Relaxed structures from a DFT study of Al in place of Hf paired with a vacancy of O at the head-to-tail 90° domain wall on (011) in polar orthorhombic (Pca21) HfO2

They can include metastable forms and reference structures, such as a clean host or a free molecule. Learned potentials proposed many of the starting structures, and made any amorphous part.

The defect with the wall at one place (AlHf87O175, charge +1), relaxed in r2SCAN+rVV10:
263
Lattice="7.1141 5.2312 0 0 10.4624 0 3.5564 -0.0795 39.3342" pbc="T T T"
O 1.461 3.37 0.287
O 1.46 8.601 0.287
O 4.885 3.72 0.758
O 1.609 6.056 0.805
O 4.886 8.951 0.76
O 1.61 11.287 0.805
Hf 3.183 7.694 0.95
Hf 6.703 7.944 0.857
Hf 6.702 13.175 0.857
Hf 3.183 2.462 0.951
O 5.056 6.356 0.995
O 5.056 11.588 0.995
O 6.8 9.676 2.124
O 6.799 14.907 2.123
O 2.967 4.053 2.494
O 2.967 9.284 2.494
Hf 4.851 5.032 2.614
O 7.168 7.089 2.614
Hf 4.852 10.264 2.614
O 7.168 12.32 2.613
Hf 1.345 5.392 2.764
O 3.205 6.651 2.761
Hf 1.344 10.622 2.765
O 3.205 11.882 2.761
O 4.967 8.536 3.866
O 4.967 13.767 3.865
O 1.159 3.797 4.337
O 5.437 5.915 4.347
O 1.159 9.028 4.337
O 5.437 11.146 4.348
Hf 3.011 2.765 4.403
Hf 3.011 7.997 4.403
O 1.431 1.197 4.614
O 1.431 6.429 4.613
Hf 6.663 7.666 4.553
Hf 6.663 12.897 4.553
O 3.183 4.505 5.63
O 3.183 9.737 5.63
O 3.668 7.133 6.118
O 6.466 9.235 6.124
O 3.668 12.364 6.118
O 6.466 14.466 6.124
Hf 1.209 5.044 6.191
Hf 1.209 10.275 6.191
Hf 4.872 5.38 6.315
Hf 4.871 10.611 6.315
O 6.74 6.611 6.399
O 6.74 11.842 6.399
O 1.386 3.304 7.422
O 1.386 8.535 7.422
O 4.675 3.811 7.9
O 1.886 5.908 7.9
O 4.676 9.042 7.9
O 1.885 11.139 7.9
Hf 6.522 7.992 7.975
Hf 6.522 13.223 7.975
Hf 3.081 2.436 8.096
Hf 3.081 7.668 8.096
O 4.944 6.43 8.179
O 4.944 11.661 8.179
O 6.705 4.481 9.25
O 6.705 9.713 9.249
O 2.895 4.002 9.684
O 7.201 7.114 9.679
O 2.896 9.233 9.684
O 7.201 12.345 9.678
Hf 4.723 5.056 9.753
Hf 4.724 10.287 9.753
Hf 1.3 5.365 9.878
Hf 1.301 10.596 9.878
O 3.136 6.624 9.954
O 3.136 11.855 9.954
O 4.892 3.341 11.038
O 4.892 8.572 11.039
O 1.181 3.776 11.473
O 5.321 5.969 11.456
O 1.182 9.007 11.473
O 5.322 11.199 11.455
Hf 2.961 2.714 11.563
Hf 6.623 7.706 11.636
Hf 2.961 7.945 11.563
Hf 6.623 12.938 11.635
O 1.36 1.149 11.745
O 1.36 6.38 11.744
O 6.49 4.074 13.131
O 3.15 4.363 13.052
O 6.49 9.302 13.134
O 3.15 9.594 13.054
O 3.515 1.781 13.291
O 3.513 7.012 13.292
Hf 8.262 10.283 13.35
Hf 4.88 5.351 13.436
O 6.601 6.695 13.448
Hf 4.88 10.582 13.44
O 6.599 11.927 13.445
Hf 8.262 15.515 13.351
O 1.36 8.581 14.648
O 1.36 3.349 14.65
O 5.04 3.674 15.114
O 8.352 6.036 15.134
O 5.037 8.91 15.115
O 8.337 11.262 15.133
Hf 3.225 2.667 15.172
Hf 3.227 7.905 15.171
O 4.873 6.311 15.31
Hf 6.745 7.677 15.253
O 4.873 11.54 15.312
Hf 6.75 12.899 15.254
O 3.128 4.401 16.477
O 3.127 9.632 16.489
O 6.954 4.027 16.84
O 6.949 9.267 16.838
Hf 5.076 4.997 16.913
O 2.758 7.059 16.942
Hf 5.068 10.241 16.936
O 2.779 1.82 16.951
Hf 8.58 5.363 17.078
O 6.72 6.637 17.076
Hf 8.581 10.591 17.076
O 6.712 11.867 17.079
O 4.954 3.295 18.24
O 4.955 8.524 18.228
O 4.484 5.902 18.652
Hf 6.91 7.969 18.719
O 8.752 8.995 18.679
O 4.497 11.126 18.692
Hf 6.904 13.185 18.725
O 8.748 14.224 18.689
Hf 3.252 2.405 18.875
O 8.484 6.385 18.94
Hf 3.247 7.653 18.863
O 8.474 11.617 18.935
O 6.738 4.462 19.985
O 6.73 9.7 20.001
O 6.259 7.104 20.44
O 3.431 3.978 20.465
Hf 8.696 5.008 20.523
O 3.436 9.207 20.481
Hf 8.7 10.245 20.519
O 6.257 12.318 20.467
Hf 5.033 5.355 20.556
Hf 5.032 10.572 20.639
O 3.156 1.347 20.731
O 3.157 6.595 20.706
O 8.495 8.49 21.747
O 8.53 13.723 21.783
O 5.231 3.755 22.214
Hf 3.337 2.714 22.304
O 8.004 5.882 22.256
Hf 3.373 7.935 22.315
O 5.202 8.982 22.27
O 8.073 11.117 22.275
O 4.963 6.372 22.425
Hf 6.801 7.623 22.431
Hf 6.837 12.812 22.429
O 4.95 11.592 22.525
O 3.178 4.468 23.516
O 3.162 9.638 23.641
Hf 5.204 4.929 23.882
O 2.679 1.861 24.013
O 7.022 3.927 23.957
O 7.02 9.168 24.036
O 2.889 6.983 24.109
Hf 5.173 10.22 24.108
Hf 8.58 5.373 24.213
O 6.621 6.516 24.346
Hf 8.591 10.582 24.261
O 6.739 11.811 24.316
O 4.913 3.416 25.285
O 4.96 8.425 25.375
O 8.847 9.046 25.809
O 4.496 11.154 25.774
O 8.664 14.305 25.82
Hf 6.837 13.256 25.925
Hf 3.277 2.421 26.026
Hf 3.141 7.822 26.011
Hf 6.939 7.952 25.951
O 8.534 6.43 26.052
O 8.52 11.69 26.101
O 6.577 4.531 27.143
O 6.775 9.72 27.082
O 3.623 4.066 27.59
O 3.487 6.556 27.583
O 6.286 7.003 27.571
O 3.405 9.287 27.552
Hf 8.832 10.259 27.642
O 6.218 12.33 27.575
Hf 8.619 5.077 27.675
O 3.197 1.39 27.843
Hf 5.053 10.575 27.775
Al 5.106 5.261 28.035
O 8.539 13.688 28.747
O 8.568 8.488 28.786
O 5.245 8.969 29.299
O 8.174 11.155 29.314
Hf 3.441 2.749 29.436
O 5.294 3.772 29.39
O 8.06 5.874 29.391
Hf 3.406 7.924 29.378
Hf 6.846 7.609 29.522
O 4.987 6.327 29.587
O 5.013 11.606 29.618
Hf 6.856 12.861 29.563
O 3.227 4.473 30.634
O 3.218 9.676 30.582
O 7.099 3.949 31.117
O 9.863 7.085 31.117
O 7.066 9.195 31.073
O 9.863 12.334 31.105
Hf 5.228 5.009 31.219
Hf 5.196 10.22 31.2
Hf 8.657 10.576 31.331
Hf 8.67 5.341 31.356
O 6.78 6.57 31.401
O 6.801 11.791 31.387
O 5.033 3.25 32.401
O 5.024 8.485 32.394
O 4.51 5.865 32.903
O 8.844 9.006 32.882
O 4.511 11.09 32.885
O 8.859 14.24 32.899
Hf 6.999 7.955 32.982
Hf 7.008 13.181 32.987
Hf 3.33 2.403 33.11
Hf 3.331 7.627 33.113
O 8.581 6.402 33.188
O 8.588 11.63 33.176
O 6.81 4.452 34.22
O 6.807 9.687 34.216
O 3.506 3.962 34.667
O 6.308 7.078 34.669
O 3.512 9.191 34.673
O 6.309 12.305 34.67
Hf 8.793 5.016 34.773
Hf 8.789 10.248 34.767
Hf 5.099 5.324 34.894
Hf 5.099 10.555 34.894
O 3.276 1.349 34.953
O 3.268 6.578 34.961
O 8.614 8.521 36.005
O 8.615 13.752 36.009
O 5.207 3.732 36.455
O 8.189 5.932 36.454
O 5.211 8.965 36.458
O 8.182 11.159 36.452
Hf 3.426 2.673 36.578
Hf 6.884 7.667 36.65
Hf 3.429 7.905 36.58
Hf 6.883 12.898 36.649
O 5.041 6.345 36.748
O 5.038 11.575 36.749
O 10.346 9.567 38.017
O 10.347 14.799 38.02
O 7.013 4.05 38.092
O 7.014 9.28 38.096
O 9.981 6.975 38.298
O 9.981 12.206 38.297
Hf 5.237 5.007 38.361
Hf 5.238 10.238 38.361
Hf 8.617 5.313 38.465
O 6.91 6.662 38.453
Hf 8.616 10.544 38.463
O 6.91 11.894 38.453

The defect with the wall at one place (AlHf87O175, charge +1), relaxed in r2SCAN+rVV10:
263
Lattice="7.1141 5.2312 0 0 10.4624 0 3.5564 -0.0795 39.3342" pbc="T T T"
O 1.433 3.385 0.328
O 1.433 8.616 0.33
O 4.865 3.711 0.793
O 1.559 6.07 0.814
Hf 6.679 7.943 0.85
O 4.868 8.947 0.794
O 1.573 11.297 0.813
Hf 3.157 2.471 0.934
Hf 3.162 7.711 0.934
Hf 6.681 13.167 0.851
O 5.033 6.348 0.99
O 5.034 11.577 0.991
O 6.78 9.669 2.168
O 6.778 14.901 2.156
O 2.952 4.062 2.52
O 2.958 9.303 2.519
Hf 4.831 5.033 2.593
O 7.15 7.096 2.621
Hf 4.838 10.277 2.616
O 7.129 12.319 2.629
Hf 1.327 5.399 2.758
O 3.188 6.672 2.757
Hf 1.325 10.627 2.756
O 3.196 11.902 2.76
O 4.952 8.56 3.908
O 4.953 13.794 3.92
O 5.423 5.939 4.331
Hf 3.002 2.759 4.405
O 1.159 3.799 4.369
Hf 2.997 8.006 4.399
O 1.155 9.032 4.359
O 5.41 11.162 4.372
Hf 6.66 7.689 4.542
O 1.433 1.191 4.615
O 1.423 6.422 4.62
Hf 6.655 12.903 4.554
O 3.169 4.498 5.664
O 3.176 9.736 5.681
O 3.648 7.14 6.12
O 3.649 12.354 6.146
O 6.476 14.476 6.145
Hf 1.21 5.045 6.202
Hf 4.874 5.391 6.236
O 6.471 9.243 6.161
Hf 1.207 10.282 6.199
Hf 4.875 10.608 6.319
O 6.75 6.631 6.386
O 6.75 11.846 6.41
O 1.412 8.526 7.427
O 1.377 3.297 7.463
O 4.675 3.791 7.893
O 1.903 5.918 7.936
O 4.705 9.018 7.95
Hf 6.534 7.971 7.995
O 1.833 11.153 7.955
Hf 6.57 13.212 7.984
Hf 3.069 2.386 8.109
O 4.944 6.408 8.105
Hf 3.105 7.659 8.111
O 4.956 11.628 8.205
O 6.729 4.505 9.196
O 6.744 9.674 9.32
O 2.884 3.962 9.636
Hf 4.703 4.964 9.561
O 2.887 9.204 9.716
O 7.228 12.36 9.693
O 7.019 7.02 9.788
Hf 4.734 10.256 9.788
Hf 1.326 5.409 9.892
Hf 1.316 10.617 9.94
O 3.285 6.552 10.025
O 3.167 11.846 9.996
O 4.994 3.452 10.964
O 4.946 8.461 11.055
O 1.242 3.878 11.5
O 1.059 9.082 11.488
O 5.411 11.19 11.454
Hf 3.069 2.829 11.605
Hf 2.967 7.988 11.63
O 1.372 6.466 11.732
Hf 6.765 7.858 11.69
Hf 6.629 12.919 11.706
O 1.386 1.264 11.781
O 3.33 4.566 12.822
O 3.131 9.756 12.761
O 3.62 7.04 13.25
O 6.502 9.323 13.232
O 3.689 1.904 13.254
O 6.284 4.101 13.269
O 6.418 6.59 13.261
Hf 8.188 15.525 13.321
Hf 1.287 5.113 13.354
Hf 4.853 10.61 13.455
O 6.709 11.887 13.523
Al 4.801 5.298 13.713
O 1.367 3.262 14.425
O 1.339 8.524 14.465
O 1.732 0.729 14.992
O 4.661 9.005 14.978
O 4.612 3.807 15.069
O 1.847 5.909 15.07
Hf 6.501 7.96 15.057
Hf 6.466 13.247 15.115
Hf 3.05 2.434 15.241
Hf 3.061 7.644 15.201
O 4.92 6.362 15.266
O 4.894 11.641 15.296
O 6.68 4.509 16.312
O 6.689 9.712 16.26
O 2.808 3.984 16.796
O 7.157 7.139 16.783
O 2.841 9.23 16.752
O 7.158 12.352 16.795
Hf 4.679 5.044 16.897
Hf 4.711 10.256 16.878
Hf 8.363 5.38 17.009
Hf 8.35 10.608 17.034
O 3.106 1.365 17.065
O 3.126 6.606 17.08
O 4.873 3.285 18.079
O 4.883 8.52 18.072
O 5.397 5.901 18.581
O 8.161 9.045 18.577
O 5.396 11.126 18.564
O 8.176 14.273 18.56
Hf 2.898 2.754 18.665
Hf 2.907 7.99 18.66
Hf 6.576 7.663 18.791
Hf 6.577 12.901 18.789
O 8.433 6.434 18.854
O 8.44 11.669 18.867
O 3.096 4.488 19.897
O 3.1 9.723 19.893
O 3.598 1.879 20.348
O 6.401 3.998 20.345
O 3.599 7.114 20.346
Hf 8.232 5.053 20.445
O 6.395 9.227 20.351
Hf 8.228 10.283 20.45
Hf 4.807 5.36 20.572
O 6.639 6.614 20.639
Hf 4.807 10.59 20.572
O 6.631 11.847 20.631
O 8.406 8.556 21.686
O 8.407 13.788 21.682
O 4.699 3.768 22.133
O 8.839 5.963 22.129
O 4.695 9.001 22.135
O 8.832 11.198 22.132
Hf 3.024 2.471 22.327
Hf 3.022 7.703 22.327
Hf 6.477 7.941 22.257
Hf 6.48 13.171 22.256
O 4.866 6.381 22.426
O 4.868 11.611 22.427
O 6.675 4.372 23.694
O 6.674 9.604 23.696
O 2.894 4.086 23.77
O 2.892 9.315 23.774
Hf 4.669 5.043 24.038
O 7.04 7.01 23.975
Hf 4.668 10.274 24.039
O 7.04 12.243 23.975
O 2.997 1.467 24.13
Hf 8.404 5.349 24.14
O 2.996 6.697 24.13
Hf 8.404 10.58 24.142
O 4.889 3.326 25.298
O 4.89 8.557 25.299
O 4.741 6.012 25.816
O 8.579 8.908 25.77
O 4.741 11.244 25.817
O 8.578 14.138 25.771
Hf 6.762 7.9 25.869
Hf 6.761 13.131 25.869
Hf 3.167 2.419 25.962
O 8.409 6.313 26.006
Hf 3.167 7.651 25.961
O 8.408 11.544 26.007
O 6.664 4.401 27.136
O 6.665 9.632 27.135
O 3.383 4.01 27.506
O 3.383 9.241 27.506
Hf 8.612 4.989 27.625
O 6.297 7.045 27.625
Hf 8.613 10.22 27.626
O 6.296 12.276 27.625
O 3.146 1.377 27.773
Hf 5.005 5.348 27.776
O 3.146 6.608 27.772
Hf 5.005 10.579 27.776
O 8.497 8.492 28.877
O 8.497 13.723 28.878
O 5.19 3.753 29.349
O 5.19 8.985 29.349
Hf 3.339 2.721 29.415
O 8.028 5.871 29.36
Hf 3.339 7.953 29.415
O 8.028 11.102 29.36
O 4.918 6.385 29.625
Hf 6.801 7.623 29.565
O 4.919 11.616 29.625
Hf 6.801 12.854 29.565
O 3.167 4.462 30.643
O 3.167 9.693 30.643
O 6.998 3.961 31.137
O 9.796 7.089 31.13
O 6.998 9.192 31.136
O 9.796 12.321 31.13
Hf 5.141 5.001 31.203
Hf 5.141 10.232 31.203
Hf 8.592 5.337 31.327
Hf 8.592 10.568 31.328
O 6.724 6.567 31.412
O 6.724 11.798 31.412
O 4.964 3.261 32.435
O 4.964 8.492 32.435
O 4.465 5.864 32.913
O 8.788 8.998 32.913
O 4.464 11.095 32.912
O 8.788 14.23 32.913
Hf 6.942 7.948 32.988
Hf 6.942 13.179 32.988
Hf 3.268 2.393 33.108
Hf 3.268 7.624 33.108
O 8.52 6.386 33.191
O 8.52 11.617 33.192
O 6.759 4.437 34.264
O 6.759 9.668 34.263
O 3.454 3.958 34.697
O 6.264 7.069 34.691
O 3.454 9.19 34.697
O 6.263 12.301 34.691
Hf 8.741 5.012 34.766
Hf 8.74 10.244 34.767
Hf 5.049 5.321 34.891
Hf 5.049 10.552 34.89
O 3.214 1.349 34.967
O 3.214 6.58 34.967
O 8.572 8.529 36.053
O 8.572 13.76 36.052
O 5.166 3.732 36.487
O 8.145 5.926 36.469
O 5.167 8.962 36.487
O 8.144 11.156 36.469
Hf 3.388 2.67 36.576
Hf 6.84 7.663 36.649
Hf 3.388 7.9 36.576
Hf 6.841 12.895 36.648
O 4.99 6.336 36.758
O 4.99 11.567 36.757
O 6.973 4.032 38.143
O 6.973 9.26 38.146
O 10.313 9.55 38.07
O 10.313 14.781 38.068
O 9.953 6.968 38.306
O 9.951 12.199 38.305
Hf 5.201 5.009 38.365
Hf 8.584 5.308 38.45
Hf 5.201 10.239 38.363
O 6.863 6.653 38.461
Hf 8.583 10.539 38.454
O 6.865 11.885 38.458

The defect with the wall at one place (AlHf87O175, charge +1), relaxed in r2SCAN+rVV10:
263
Lattice="7.1141 5.2312 0 0 10.4624 0 3.5564 -0.0795 39.3342" pbc="T T T"
O 1.422 3.381 0.296
O 1.422 8.612 0.296
O 4.851 3.719 0.765
O 1.562 6.065 0.799
Hf 6.667 7.943 0.845
O 4.851 8.95 0.765
O 1.562 11.296 0.799
Hf 6.666 13.174 0.845
Hf 3.147 2.472 0.932
Hf 3.146 7.703 0.932
O 5.021 6.353 0.983
O 5.021 11.585 0.983
O 6.766 9.673 2.132
O 6.766 14.904 2.132
O 2.937 4.061 2.499
O 2.937 9.292 2.498
Hf 4.821 5.037 2.603
O 7.127 7.088 2.611
Hf 4.82 10.268 2.601
O 7.128 12.32 2.611
O 3.173 6.662 2.749
O 3.173 11.893 2.749
Hf 1.312 5.395 2.75
Hf 1.312 10.626 2.751
O 4.937 8.543 3.873
O 4.937 13.774 3.874
O 1.133 3.797 4.341
O 5.402 5.918 4.348
O 1.134 9.028 4.341
O 5.403 11.15 4.346
Hf 2.983 2.767 4.393
Hf 2.983 7.997 4.393
Hf 6.633 7.667 4.542
Hf 6.635 12.9 4.543
O 1.407 1.194 4.607
O 1.407 6.425 4.607
O 3.157 4.503 5.64
O 3.158 9.736 5.637
O 3.644 7.133 6.119
O 6.44 9.234 6.129
O 3.643 12.365 6.119
O 6.442 14.467 6.129
Hf 1.183 5.042 6.182
Hf 1.185 10.275 6.184
Hf 4.849 5.38 6.306
Hf 4.849 10.614 6.301
O 6.721 6.613 6.395
O 6.721 11.845 6.394
O 1.368 3.299 7.422
O 1.37 8.531 7.418
O 4.652 3.81 7.913
O 1.868 5.903 7.904
O 4.647 9.04 7.911
O 1.869 11.136 7.907
Hf 6.503 7.993 7.967
Hf 6.506 13.226 7.969
Hf 3.065 2.429 8.087
Hf 3.062 7.654 8.085
O 4.93 6.425 8.176
O 4.93 11.657 8.174
O 6.697 4.506 9.207
O 6.693 9.737 9.201
O 2.866 3.995 9.695
Hf 4.715 5.044 9.749
O 7.189 7.13 9.689
O 2.859 9.219 9.699
Hf 4.706 10.27 9.73
O 7.202 12.367 9.687
Hf 1.277 5.376 9.866
Hf 1.278 10.61 9.872
O 3.146 6.611 9.961
O 3.144 11.841 9.962
O 4.908 3.304 10.997
O 4.906 8.544 11.009
O 5.407 11.147 11.444
Hf 2.924 2.756 11.533
O 1.082 3.805 11.47
O 5.402 5.907 11.474
Hf 2.924 7.979 11.532
O 1.079 9.043 11.489
Hf 6.606 7.652 11.649
O 1.355 1.183 11.747
O 1.356 6.415 11.743
Hf 6.611 12.903 11.651
O 3.123 4.485 12.807
O 3.109 9.713 12.803
O 3.606 7.098 13.25
O 3.597 1.889 13.252
O 6.41 3.995 13.278
O 6.429 9.22 13.257
Hf 8.254 10.266 13.311
Hf 8.257 15.503 13.332
Hf 4.828 5.353 13.437
Hf 4.83 10.595 13.357
O 6.686 6.598 13.523
O 6.671 11.848 13.511
O 1.36 3.29 14.563
O 8.406 13.752 14.568
O 4.67 8.969 14.998
O 1.8 0.703 15.084
O 4.692 3.748 15.093
O 1.722 5.92 15.057
Hf 6.527 7.928 15.107
Hf 6.487 13.151 15.134
Hf 3.054 2.41 15.238
Hf 3.002 7.616 15.199
O 4.875 11.593 15.233
O 4.896 6.345 15.328
O 6.656 9.634 16.431
O 2.827 9.193 16.619
O 6.692 4.355 16.66
Hf 4.621 10.149 16.682
O 2.86 3.953 16.82
O 7.118 7.056 16.825
Hf 4.669 5.005 16.94
O 6.95 12.219 16.91
O 3.036 6.604 17.05
Hf 8.348 10.593 17.046
Hf 8.406 5.363 17.068
O 3.243 1.272 17.208
O 4.84 8.722 18.151
O 4.868 3.265 18.276
O 4.988 6.135 18.611
O 8.317 9.014 18.63
O 8.63 14.26 18.688
Hf 2.942 2.667 18.799
Hf 3.14 7.753 18.797
Hf 6.592 7.848 18.784
Hf 6.79 13.23 18.81
O 8.337 6.412 18.881
O 8.423 11.645 18.873
O 6.409 9.672 20.044
O 6.677 4.443 20.064
O 3.21 4.223 20.244
O 3.487 9.454 20.417
O 6.254 12.171 20.389
O 3.196 1.52 20.459
Hf 8.685 5.102 20.515
Hf 8.336 10.294 20.48
Hf 4.952 5.377 20.632
O 3.263 6.788 20.557
O 6.284 7.048 20.559
Al 5.004 10.394 20.94
O 8.422 8.54 21.678
O 8.485 13.752 21.659
O 5.08 3.719 22.12
Hf 3.243 2.705 22.233
O 8.124 5.965 22.231
O 8.031 11.178 22.225
Hf 3.302 7.985 22.29
O 5.162 8.974 22.259
Hf 6.733 12.872 22.347
O 4.886 11.532 22.391
O 4.892 6.365 22.487
Hf 6.762 7.635 22.479
O 3.11 4.465 23.468
O 3.127 9.71 23.513
O 6.954 3.985 23.907
O 2.685 1.873 23.981
O 2.66 7.104 23.986
O 6.982 9.222 23.989
Hf 5.074 4.993 24.067
Hf 5.104 10.261 24.082
Hf 8.558 5.353 24.213
Hf 8.564 10.598 24.204
O 6.67 11.838 24.223
O 6.695 6.571 24.28
O 4.921 3.261 25.257
O 4.931 8.496 25.267
O 4.409 5.873 25.757
O 8.769 9.026 25.767
O 4.422 11.115 25.779
Hf 6.893 13.201 25.835
O 8.748 14.248 25.753
Hf 6.906 7.98 25.864
Hf 3.23 2.406 25.986
O 8.497 6.416 26.047
Hf 3.232 7.641 25.973
O 8.472 11.645 26.041
O 6.705 4.501 27.017
O 6.71 9.732 27.039
O 3.442 3.965 27.546
O 6.206 7.11 27.545
O 3.435 9.199 27.539
O 6.207 12.348 27.538
Hf 8.69 5.016 27.632
Hf 8.696 10.252 27.631
O 3.155 1.347 27.839
Hf 5.018 5.355 27.755
O 3.158 6.581 27.824
Hf 5.016 10.59 27.762
O 8.496 8.495 28.813
O 8.495 13.726 28.813
O 5.232 3.797 29.322
O 7.986 5.875 29.325
O 5.227 9.025 29.323
O 7.993 11.11 29.326
Hf 3.371 2.742 29.413
Hf 3.368 7.971 29.409
Hf 6.805 7.635 29.538
Hf 6.806 12.866 29.536
O 4.945 6.412 29.611
O 4.95 11.646 29.613
O 3.172 4.495 30.597
O 3.171 9.726 30.594
O 7.014 3.964 31.11
O 9.781 7.11 31.106
O 7.014 9.196 31.109
O 9.782 12.343 31.106
Hf 5.158 5.02 31.189
Hf 5.158 10.25 31.19
Hf 8.595 5.353 31.315
Hf 8.595 10.586 31.315
O 6.735 6.578 31.394
O 6.736 11.809 31.394
O 4.963 3.268 32.389
O 4.964 8.5 32.39
O 4.46 5.877 32.887
O 8.796 9.019 32.885
O 4.46 11.108 32.887
O 8.796 14.251 32.885
Hf 6.947 7.963 32.972
Hf 6.947 13.194 32.972
Hf 3.27 2.407 33.096
Hf 3.271 7.638 33.096
O 8.524 6.406 33.175
O 8.525 11.637 33.175
O 6.756 4.458 34.223
O 6.756 9.69 34.223
O 3.456 3.968 34.668
O 6.255 7.086 34.666
O 3.456 9.199 34.669
O 6.255 12.317 34.666
Hf 8.74 5.025 34.753
Hf 8.74 10.256 34.753
O 3.217 1.357 34.949
Hf 5.047 5.334 34.879
O 3.217 6.589 34.949
Hf 5.047 10.565 34.879
O 8.566 8.533 36.012
O 8.566 13.764 36.012
O 8.137 5.935 36.447
O 8.137 11.166 36.447
O 5.162 3.742 36.458
O 5.163 8.973 36.458
Hf 3.382 2.681 36.565
Hf 6.836 7.673 36.637
Hf 3.382 7.912 36.565
Hf 6.836 12.904 36.636
O 4.989 6.349 36.741
O 4.989 11.58 36.741
O 10.305 9.568 38.028
O 10.305 14.799 38.028
O 6.969 4.046 38.106
O 6.969 9.277 38.106
Hf 5.195 5.013 38.35
O 9.938 6.981 38.289
Hf 5.195 10.245 38.35
O 9.938 12.212 38.289
Hf 8.574 5.317 38.446
O 6.862 6.663 38.445
Hf 8.575 10.548 38.445
O 6.862 11.895 38.445
